Relaxed point defects in Zn2PCl (P212121)

Each is one defect in a periodic cell, named by the atoms that it adds and removes. Nearby atoms may have rearranged, and its site needn't be the most stable one. Unless it was free, the lattice is the bulk crystal's, which may come from another functional.

Li in place of one Zn atom (Cl12LiP12Zn23, charge +1), loosely relaxed in r2SCAN:
48
Lattice="7.0863 -6.8165 0 0 -6.8165 7.7012 -7.0863 -6.8165 -7.7012" pbc="T T T"
P -0.397 -12.626 -6.978
Zn -6.906 -7.953 -6.562
Zn -0.196 -11.177 -5.26
P -6.405 -9.256 -4.794
Cl -3.015 -11.197 -4.629
Zn -4.192 -8.981 -4.345
Zn -0.801 -7.79 -3.35
Zn -0.697 -15.075 -3.303
Cl 0.319 -12.597 -3.237
P -2.918 -14.654 -2.95
P -3.032 -7.759 -2.827
Zn -3.358 -12.477 -2.64
Zn 2.845 -12.681 -2.477
Li -0.129 -11.09 -1.512
Zn -3.391 -15.964 -1.178
Cl 0.252 -8.779 -1.093
Cl -0.097 -15.941 -1.029
Zn -6.391 -11.513 -0.965
Zn -3.483 -9.055 -1.041
P -4.071 -11.233 -0.91
Zn 2.772 -9.286 -0.931
Cl 0.035 -2.343 -0.947
P 3.079 -4.475 -0.816
Zn 0.821 -4.67 -0.627
P 2.521 -11.567 -0.489
P 0.631 -12.272 0.447
Zn 4.427 -5.684 0.529
Zn 4.236 -12.379 0.755
P -0.596 -5.711 0.791
Zn 0.638 -14.501 0.928
Cl -3.415 -14.658 1.024
Zn -3.697 -12.379 0.972
Cl 3.282 -7.849 1.024
Cl -3.523 -8.03 1.092
Zn -0.03 -7.838 1.229
Zn 0.889 -11.329 2.516
Zn -0.034 -4.567 2.654
P 0.35 -15.819 2.782
Cl 3.434 -11.587 3.015
P 0.412 -9.138 2.999
Cl -3.591 -11.413 3.054
Zn 2.538 -8.454 3.329
Zn 2.543 -15.758 3.368
Cl 0.351 -12.518 4.597
Zn -1.05 -8.525 4.627
Cl -0.136 -5.722 4.702
P 3.825 -14.973 5.051
Zn 3.402 -12.726 5.135

Li in place of one Zn atom (Cl12LiP12Zn23, atomic moments summing to 0.5 μB), loosely relaxed in r2SCAN:
48
Lattice="7.0863 -6.8165 0 0 -6.8165 7.7012 -7.0863 -6.8165 -7.7012" pbc="T T T"
P -0.592 -12.718 -6.914
Cl -3.372 -11.235 -4.725
P -6.651 -9.221 -4.676
Li -0.892 -11.406 -4.491
Zn -4.403 -8.807 -4.503
Zn -0.695 -8.205 -3.689
Zn -0.859 -14.837 -3.195
P -2.884 -7.851 -3.091
Cl 0.412 -6.045 -3.132
P -3.122 -14.471 -2.968
Cl 0.278 -12.675 -2.939
Zn -3.388 -5.653 -2.74
Zn -4.166 -12.5 -2.455
Zn -3.341 -9.06 -1.211
Zn 3.625 -9.033 -1.222
Zn -3.412 -15.793 -1.136
Cl -0.157 -9.278 -1.008
Cl -0.523 -16.051 -0.92
P 3.112 -11.221 -0.933
Cl -0.271 -2.461 -0.902
Zn 0.852 -11.57 -0.738
P -4.252 -11.073 -0.661
Zn 0.879 -4.645 -0.505
Zn 0.897 -17.765 0.624
Zn 4.433 -12.3 0.557
Zn -2.715 -12.211 0.571
Zn 4.23 -5.506 0.684
P -0.49 -12.616 0.775
Cl -3.618 -7.774 0.845
Cl 3.266 -7.809 0.844
Cl -3.816 -14.574 0.914
P -0.428 -5.872 0.86
Zn 0.04 -14.773 1.038
Zn 0.13 -8.079 1.051
Zn -0.009 -1.26 1.115
P 0.67 -16.298 2.616
Zn -0.027 -11.481 2.68
Zn 0.002 -4.62 2.714
Cl 3.849 -11.138 2.935
P 0.516 -9.303 2.933
Cl -3.042 -11.177 2.983
Zn 2.811 -15.671 3.114
Zn 2.716 -8.907 3.314
Zn -0.803 -8.073 4.299
P 4.06 -14.562 4.662
Cl 0.378 -5.898 4.705
Zn 3.489 -12.389 4.941
P 3.084 -11.154 6.802

Li in place of one Zn atom (Cl12LiP12Zn23, charge +2, atomic moments summing to 0.5 μB), loosely relaxed in r2SCAN:
48
Lattice="7.0863 -6.8165 0 0 -6.8165 7.7012 -7.0863 -6.8165 -7.7012" pbc="T T T"
P -0.69 -12.996 -7.184
Li -1.313 -10.628 -6.106
Cl -3.341 -11.238 -4.848
P -6.536 -9.36 -4.777
Cl 0.306 -11.195 -4.513
Zn -4.35 -8.794 -4.45
P 0.713 -9.122 -4.445
Zn -1.054 -15.257 -3.564
Zn -0.802 -8.17 -2.991
P -3.039 -14.566 -2.884
P -3.048 -7.793 -2.898
Cl 0.309 -5.966 -2.882
Zn -3.592 -12.359 -2.733
Zn -3.497 -5.585 -2.678
Zn 3.662 -8.969 -1.122
Zn -3.44 -15.822 -1.031
Zn -3.572 -8.991 -1.046
Cl -0.377 -2.685 -0.96
P 3.08 -11.143 -0.869
P -4 -11.205 -0.812
Cl -0.35 -9.376 -0.816
Zn 0.779 -4.846 -0.6
Zn -6.175 -11.725 -0.5
Cl -0.426 -16.334 -0.426
Zn 0.938 -11.442 -0.27
Zn 4.109 -5.751 0.539
Zn -2.632 -12.38 0.562
Zn 4.372 -12.287 0.619
P -0.425 -12.759 0.94
P -0.514 -5.971 0.893
Cl -3.721 -14.616 1.007
Cl 3.093 -14.584 0.959
Cl 3.157 -7.856 0.969
Zn -0.068 -1.481 1.021
Zn 0.368 -14.857 1.228
Zn 0.052 -8.131 1.213
Zn 0.065 -4.769 2.716
Zn -0.089 -11.522 2.824
Cl -3.105 -11.127 3.03
Cl 3.926 -11.134 2.969
P 0.533 -9.366 3.043
Zn 3.016 -15.768 3.404
Zn 2.729 -8.981 3.409
Zn -0.696 -8.129 4.477
Cl 0.521 -5.921 4.743
P 4.203 -14.474 4.817
Zn 3.557 -12.319 4.99
P 2.996 -11.164 6.852

Li in place of one Zn atom (Cl12LiP12Zn23, charge -1), relaxed in r2SCAN:
48
Lattice="7.0863 -6.8165 0 0 -6.8165 7.7012 -7.0863 -6.8165 -7.7012" pbc="T T T"
P -0.592 -12.743 -6.674
P 0.495 -9.42 -4.796
P -6.565 -9.283 -4.767
Li -0.718 -11.541 -4.556
Cl -3.298 -11.138 -4.607
Zn -4.347 -8.879 -4.417
Zn -0.802 -14.81 -3.434
Zn -0.777 -8.164 -3.417
P -3.014 -14.489 -2.981
P -2.989 -7.751 -2.982
Cl 0.31 -5.835 -2.967
Cl 0.364 -12.747 -2.845
Zn -3.561 -5.572 -2.747
Zn -3.826 -12.384 -2.626
Zn 3.576 -8.972 -1.221
Zn -3.207 -15.79 -1.11
Zn -3.498 -8.975 -1.139
Cl -0.292 -2.485 -0.991
P 3.072 -11.155 -0.895
Cl -0.224 -9.304 -0.927
Cl -0.496 -16.119 -0.838
P -4.152 -11.116 -0.76
Zn 0.846 -4.681 -0.669
Zn 0.834 -11.593 -0.639
Zn 0.755 -18.223 -0.149
Zn 4.416 -5.632 0.298
Zn 4.444 -12.321 0.488
Zn -2.753 -12.239 0.653
Cl 3.103 -7.747 0.771
P -0.417 -5.866 0.807
Cl -3.716 -14.588 0.919
Cl 3.332 -14.526 0.883
P -0.51 -12.655 0.856
Zn 0.213 -8.043 1.054
Zn 0.032 -1.259 1.059
Zn -0.032 -14.828 1.242
Zn -0.033 -11.446 2.706
Zn 0.028 -4.663 2.683
Cl 3.894 -11.115 2.908
P 0.539 -9.273 2.946
Cl -3.183 -11.157 2.966
Zn 2.62 -15.597 3.256
Zn 2.729 -8.933 3.409
Zn -0.791 -8.086 4.348
P 4.063 -14.527 4.654
Cl 0.392 -5.915 4.665
Zn 3.547 -12.336 4.93
P 3.077 -11.103 6.772

Li in place of one Zn atom (Cl12LiP12Zn23, charge +3), loosely relaxed in r2SCAN:
48
Lattice="7.0863 -6.8165 0 0 -6.8165 7.7012 -7.0863 -6.8165 -7.7012" pbc="T T T"
P -0.116 -12.292 -6.779
Zn -6.447 -7.712 -6.576
Zn 0.051 -10.278 -5.749
P -6.363 -9.051 -4.717
Cl -2.887 -10.552 -4.185
Zn -1.001 -14.953 -3.657
Zn -4.376 -8.72 -3.699
Zn 2.34 -12.727 -3.219
Zn -3.639 -12.504 -2.752
Zn -0.838 -7.515 -2.836
Cl 0.031 -12.704 -2.734
Cl -0.086 -5.3 -2.63
Li -1.319 -10.741 -2.155
P -3.121 -7.413 -2.159
Zn 3.264 -10.212 -1.415
Cl 0.038 -8.975 -1.136
P 3.058 -12.548 -0.917
Cl 0.166 -2.151 -0.918
Cl 0.914 -15.763 -0.781
P 3.032 -4.52 -0.802
Zn -5.652 -11.726 -0.663
P -3.357 -11.452 -0.749
Zn -3.722 -9.2 -0.717
Zn 0.736 -4.572 -0.406
Zn 0.97 -13.413 -0.306
Zn 4.873 -5.055 0.304
Cl -3.914 -14.8 0.652
Cl 3.666 -9.564 0.922
Zn -2.633 -12.808 0.958
Zn 4.33 -11.9 1.043
Zn -0.468 -7.924 1.116
P -0.57 -5.64 1.107
Cl -3.069 -8.374 1.339
P -0.423 -13.304 1.516
Cl -4.052 -11.612 2.726
Zn 0.429 -11.535 2.698
P 0.166 -14.984 2.838
P 0.315 -9.277 2.757
Zn 0.284 -4.464 2.822
Cl 2.865 -12.297 2.974
Zn 2.473 -8.754 2.983
Zn 2.481 -14.842 3.162
P 3.915 -7.845 4.444
Zn -1.017 -8.768 4.516
Cl 0.844 -5.66 4.769
P 3.84 -15.273 4.971
Zn 3.425 -13.188 5.694
Zn 3.393 -9.181 6.203
